Relaxed surfaces of IrB2 (P63/mmc)

Miller indices refer to the conventional cell with roughly a = 3.1 Å, c = 7.1 Å. A slab's termination, or an adsorbate's site, needn't be the most stable one. Unless it was free, the lattice is the bulk crystal's, which may come from another functional.

A (10-11) slab (16 B and 8 Ir atoms), relaxed in r2SCAN with the first 12 atoms held:
24
Lattice="3.0604 0 0 1.5302 7.5062 0 0 0 23.8254" pbc="T T F"
B 1.531 5.634 6.137
B 3.061 6.408 6.217
Ir 3.061 4.273 6.548
Ir 3.061 0.205 6.845
B 3.06 2.264 7.415
B 1.531 1.357 7.98
B 3.061 4.914 8.51
Ir 1.53 3.368 8.744
Ir 3.06 6.965 9.157
B 1.53 5.402 9.511
B 1.53 1.493 9.925
B 3.06 0.399 10.456
B 1.53 3.97 10.877
Ir 3.06 2.417 11.282
Ir 1.53 6.048 11.591
B 3.06 4.498 11.987
B 3.06 0.532 12.394
B 3.061 6.887 12.964
B 3.06 2.916 13.524
Ir 1.53 1.432 13.656
Ir 3.06 4.936 14.067
B 1.53 3.554 14.339
B 3.06 7.091 14.926
B 1.53 6.938 15.211

A (10-11) slab (16 B and 8 Ir atoms), relaxed in r2SCAN with the first 12 atoms held:
24
Lattice="3.0604 0 0 1.5302 7.5062 0 0 0 23.8254" pbc="T T F"
B 1.53 6.953 6.108
B 3.06 7.107 6.394
B 1.53 3.567 6.991
Ir 3.06 4.948 7.269
Ir 1.53 1.449 7.669
B 3.06 2.932 7.844
B 3.061 6.909 8.351
B 3.06 0.557 8.921
B 3.06 4.466 9.334
Ir 1.53 6.029 9.689
Ir 3.06 2.432 10.102
B 1.53 3.996 10.456
B 3.061 0.379 10.865
B 1.53 1.466 11.39
B 1.53 5.334 11.829
Ir 3.06 6.942 12.092
Ir 1.53 3.29 12.556
B 3.06 4.874 12.787
B 1.531 1.298 13.332
B 3.06 2.2 13.882
Ir 3.062 0.13 14.432
Ir 3.061 4.214 14.742
B 3.061 6.347 15.097
B 1.531 5.572 15.153

A (10-11) slab with H added as an adsorbate (32 B, 1 H and 16 Ir atoms), relaxed in r2SCAN with the first 24 atoms held:
49
Lattice="6.1208 0 0 1.5302 7.5062 0 0 0 23.8254" pbc="T T F"
B 1.531 5.634 6.137
B 4.591 5.634 6.137
B 3.061 6.408 6.217
B 6.121 6.408 6.217
Ir 3.061 4.273 6.548
Ir 6.122 4.273 6.548
Ir 3.061 0.205 6.845
Ir 6.121 0.205 6.845
B 3.06 2.264 7.415
B 6.121 2.264 7.415
B 1.531 1.357 7.98
B 4.591 1.357 7.98
B 3.061 4.914 8.51
B 6.121 4.914 8.51
Ir 1.53 3.368 8.744
Ir 4.591 3.368 8.744
Ir 3.06 6.965 9.157
Ir 6.121 6.965 9.157
B 1.53 5.402 9.511
B 4.591 5.402 9.511
B 1.53 1.493 9.925
B 4.591 1.493 9.925
B 3.06 0.399 10.456
B 6.121 0.399 10.456
B 1.529 3.961 10.88
B 4.595 3.963 10.877
Ir 3.061 2.431 11.282
Ir 6.123 2.421 11.296
Ir 1.513 6.03 11.588
Ir 4.608 6.027 11.591
B 3.049 4.5 12.016
B 6.134 4.48 12.023
B 3.068 0.533 12.371
B 6.112 0.52 12.378
B 3.063 6.869 12.919
B 6.119 6.92 12.952
Ir 1.527 1.399 13.592
Ir 4.595 1.468 13.629
B 3.022 2.958 13.56
B 6.16 2.967 13.578
Ir 3.081 4.984 14.078
Ir 6.102 4.998 14.07
B 4.592 3.563 14.338
B 1.53 3.499 14.658
B 3.034 7.121 14.896
B 6.133 7.148 14.914
B 1.52 6.659 15.1
B 4.583 7.02 15.163
H 1.535 3.286 15.834

A (10-11) slab with H added as an adsorbate (32 B, 1 H and 16 Ir atoms), relaxed in r2SCAN with the first 24 atoms held:
49
Lattice="6.1208 0 0 1.5302 7.5062 0 0 0 23.8254" pbc="T T F"
B 1.53 6.953 6.108
B 4.59 6.953 6.108
B 3.06 7.107 6.394
B 6.121 7.107 6.394
B 1.53 3.567 6.991
B 4.59 3.567 6.991
Ir 3.06 4.948 7.269
Ir 6.121 4.948 7.269
Ir 1.53 1.449 7.669
Ir 4.591 1.449 7.669
B 3.06 2.932 7.844
B 6.121 2.932 7.844
B 3.061 6.909 8.351
B 6.121 6.909 8.351
B 3.06 0.557 8.921
B 6.121 0.557 8.921
B 3.06 4.466 9.334
B 6.121 4.466 9.334
Ir 1.53 6.029 9.689
Ir 4.591 6.029 9.689
Ir 3.06 2.432 10.102
Ir 6.121 2.432 10.102
B 1.53 3.996 10.456
B 4.591 3.996 10.456
B 3.079 0.378 10.862
B 6.102 0.381 10.869
B 1.526 1.441 11.368
B 4.595 1.454 11.402
B 4.593 5.322 11.824
B 1.522 5.353 11.817
Ir 3.065 6.907 12.042
Ir 6.118 6.936 12.148
Ir 1.575 3.287 12.517
Ir 4.534 3.268 12.567
B 6.116 4.831 12.772
B 3.056 4.914 12.836
B 1.524 1.304 13.282
B 4.573 1.248 13.461
B 3.052 2.212 13.942
B 6.104 2.194 13.905
Ir 0.162 0.133 14.41
Ir 2.866 0.146 14.429
Ir 6.11 4.214 14.706
Ir 3.046 4.265 14.75
B 6.105 6.421 14.835
B 1.5 5.585 15.12
B 4.593 5.587 15.124
B 3.044 6.369 15.72
H 3.031 6.524 16.91

A (10-11) slab (32 B and 16 Ir atoms), relaxed in r2SCAN with the first 24 atoms held:
48
Lattice="6.1208 0 0 1.5302 7.5062 0 0 0 23.8254" pbc="T T F"
B 1.531 5.634 6.137
B 4.591 5.634 6.137
B 3.061 6.408 6.217
B 6.121 6.408 6.217
Ir 3.061 4.273 6.548
Ir 6.122 4.273 6.548
Ir 3.061 0.205 6.845
Ir 6.121 0.205 6.845
B 3.06 2.264 7.415
B 6.121 2.264 7.415
B 1.531 1.357 7.98
B 4.591 1.357 7.98
B 3.061 4.914 8.51
B 6.121 4.914 8.51
Ir 1.53 3.368 8.744
Ir 4.591 3.368 8.744
Ir 3.06 6.965 9.157
Ir 6.121 6.965 9.157
B 1.53 5.402 9.511
B 4.591 5.402 9.511
B 1.53 1.493 9.925
B 4.591 1.493 9.925
B 3.06 0.399 10.456
B 6.121 0.399 10.456
B 1.529 3.964 10.878
B 4.593 3.965 10.878
Ir 3.061 2.415 11.286
Ir 6.121 2.412 11.292
Ir 1.529 6.043 11.591
Ir 4.592 6.045 11.59
B 3.061 4.496 11.986
B 6.12 4.494 11.988
B 3.06 0.527 12.396
B 6.12 0.525 12.397
B 3.06 6.88 12.965
B 6.121 6.881 12.967
B 3.059 2.907 13.524
B 6.12 2.908 13.532
Ir 1.529 1.424 13.66
Ir 4.589 1.425 13.661
Ir 3.059 4.928 14.068
Ir 6.12 4.929 14.069
B 1.53 3.546 14.342
B 4.589 3.547 14.342
B 3.057 7.081 14.929
B 6.117 7.082 14.93
B 1.527 6.935 15.215
B 4.587 6.934 15.216

A (10-11) slab with S added as an adsorbate (32 B, 16 Ir and 1 S atoms), relaxed in r2SCAN with the first 24 atoms held:
49
Lattice="6.1208 0 0 1.5302 7.5062 0 0 0 23.8254" pbc="T T F"
B 1.53 6.953 6.108
B 4.59 6.953 6.108
B 3.06 7.107 6.394
B 6.121 7.107 6.394
B 1.53 3.567 6.991
B 4.59 3.567 6.991
Ir 3.06 4.948 7.269
Ir 6.121 4.948 7.269
Ir 1.53 1.449 7.669
Ir 4.591 1.449 7.669
B 3.06 2.932 7.844
B 6.121 2.932 7.844
B 3.061 6.909 8.351
B 6.121 6.909 8.351
B 3.06 0.557 8.921
B 6.121 0.557 8.921
B 3.06 4.466 9.334
B 6.121 4.466 9.334
Ir 1.53 6.029 9.689
Ir 4.591 6.029 9.689
Ir 3.06 2.432 10.102
Ir 6.121 2.432 10.102
B 1.53 3.996 10.456
B 4.591 3.996 10.456
B 3.085 0.391 10.843
B 6.091 0.374 10.877
B 1.526 1.459 11.363
B 4.594 1.456 11.412
B 4.579 5.303 11.812
B 1.519 5.373 11.814
Ir 3.093 6.924 12.022
Ir 6.08 6.917 12.182
Ir 1.557 3.299 12.516
Ir 4.521 3.279 12.598
B 6.1 4.823 12.81
B 3.039 4.93 12.836
B 1.516 1.315 13.293
B 4.554 1.287 13.482
B 6.118 2.205 13.906
B 3.019 2.259 14.004
Ir 0.117 0.123 14.335
Ir 2.887 0.167 14.436
B 6.082 6.303 14.38
Ir 3.043 4.305 14.746
Ir 6.124 4.204 14.752
B 1.459 5.62 15.158
B 4.653 5.605 15.406
B 2.955 6.349 15.604
S 4.291 6.918 16.766

A (10-11) slab with S added as an adsorbate (32 B, 16 Ir and 1 S atoms), relaxed in r2SCAN with the first 24 atoms held:
49
Lattice="6.1208 0 0 1.5302 7.5062 0 0 0 23.8254" pbc="T T F"
B 1.53 6.953 6.108
B 4.59 6.953 6.108
B 3.06 7.107 6.394
B 6.121 7.107 6.394
B 1.53 3.567 6.991
B 4.59 3.567 6.991
Ir 3.06 4.948 7.269
Ir 6.121 4.948 7.269
Ir 1.53 1.449 7.669
Ir 4.591 1.449 7.669
B 3.06 2.932 7.844
B 6.121 2.932 7.844
B 3.061 6.909 8.351
B 6.121 6.909 8.351
B 3.06 0.557 8.921
B 6.121 0.557 8.921
B 3.06 4.466 9.334
B 6.121 4.466 9.334
Ir 1.53 6.029 9.689
Ir 4.591 6.029 9.689
Ir 3.06 2.432 10.102
Ir 6.121 2.432 10.102
B 1.53 3.996 10.456
B 4.591 3.996 10.456
B 3.046 0.377 10.88
B 6.127 0.383 10.883
B 1.517 1.514 11.396
B 4.599 1.493 11.389
B 1.527 5.375 11.822
B 4.581 5.367 11.828
Ir 3.056 6.997 12.145
Ir 6.112 6.974 12.135
Ir 1.592 3.328 12.589
Ir 4.501 3.308 12.58
B 6.112 4.875 12.743
B 3.054 4.956 12.82
B 4.58 1.3 13.299
B 1.52 1.287 13.353
B 6.125 2.272 13.826
B 3.044 2.29 13.95
Ir 6.004 0.244 14.533
Ir 3.162 0.251 14.537
Ir 6.111 4.249 14.703
Ir 3.05 4.3 14.778
B 1.512 5.594 15.083
B 4.59 5.586 15.088
B 6.11 6.335 15.165
B 3.054 6.419 15.408
S 1.522 0.477 16.331

A (10-11) slab with S added as an adsorbate (32 B, 16 Ir and 1 S atoms), relaxed in r2SCAN with the first 24 atoms held:
49
Lattice="6.1208 0 0 1.5302 7.5062 0 0 0 23.8254" pbc="T T F"
B 1.53 6.953 6.108
B 4.59 6.953 6.108
B 3.06 7.107 6.394
B 6.121 7.107 6.394
B 1.53 3.567 6.991
B 4.59 3.567 6.991
Ir 3.06 4.948 7.269
Ir 6.121 4.948 7.269
Ir 1.53 1.449 7.669
Ir 4.591 1.449 7.669
B 3.06 2.932 7.844
B 6.121 2.932 7.844
B 3.061 6.909 8.351
B 6.121 6.909 8.351
B 3.06 0.557 8.921
B 6.121 0.557 8.921
B 3.06 4.466 9.334
B 6.121 4.466 9.334
Ir 1.53 6.029 9.689
Ir 4.591 6.029 9.689
Ir 3.06 2.432 10.102
Ir 6.121 2.432 10.102
B 1.53 3.996 10.456
B 4.591 3.996 10.456
B 3.049 0.374 10.854
B 6.127 0.384 10.858
B 1.543 1.418 11.414
B 4.572 1.454 11.403
B 1.528 5.344 11.812
B 4.587 5.344 11.829
Ir 6.117 6.931 12.069
Ir 3.06 6.877 12.151
Ir 1.482 3.299 12.503
Ir 4.623 3.291 12.509
B 6.109 4.879 12.824
B 3.053 4.77 12.902
B 4.529 1.283 13.333
B 1.559 1.33 13.373
B 6.114 2.26 13.861
B 3.027 6.205 14.246
Ir 6.069 0.166 14.404
Ir 3.042 0.205 14.486
Ir 6.104 4.246 14.768
Ir 3.043 4.284 14.949
B 1.52 5.593 15.18
B 4.57 5.584 15.183
B 6.118 6.342 15.186
B 2.987 1.597 15.828
S 2.961 2.852 16.954

A (10-11) slab (32 B and 16 Ir atoms), relaxed in r2SCAN with the first 24 atoms held:
48
Lattice="6.1208 0 0 1.5302 7.5062 0 0 0 23.8254" pbc="T T F"
B 1.53 6.953 6.108
B 4.59 6.953 6.108
B 3.06 7.107 6.394
B 6.121 7.107 6.394
B 1.53 3.567 6.991
B 4.59 3.567 6.991
Ir 3.06 4.948 7.269
Ir 6.121 4.948 7.269
Ir 1.53 1.449 7.669
Ir 4.591 1.449 7.669
B 3.06 2.932 7.844
B 6.121 2.932 7.844
B 3.061 6.909 8.351
B 6.121 6.909 8.351
B 3.06 0.557 8.921
B 6.121 0.557 8.921
B 3.06 4.466 9.334
B 6.121 4.466 9.334
Ir 1.53 6.029 9.689
Ir 4.591 6.029 9.689
Ir 3.06 2.432 10.102
Ir 6.121 2.432 10.102
B 1.53 3.996 10.456
B 4.591 3.996 10.456
B 3.088 0.38 10.862
B 6.092 0.378 10.875
B 1.527 1.449 11.365
B 4.593 1.47 11.408
B 4.596 5.339 11.82
B 1.519 5.363 11.822
Ir 3.069 6.914 12.04
Ir 6.11 6.949 12.172
Ir 1.551 3.291 12.525
Ir 4.562 3.298 12.576
B 6.122 4.849 12.794
B 3.053 4.895 12.819
B 1.523 1.31 13.267
B 4.581 1.285 13.483
B 3.06 2.21 13.931
B 6.107 2.217 13.922
Ir 0.168 0.15 14.416
Ir 2.869 0.155 14.434
Ir 6.121 4.231 14.74
Ir 3.039 4.235 14.765
B 6.108 6.446 14.825
B 1.49 5.604 15.155
B 4.611 5.589 15.162
B 3.052 6.313 15.311
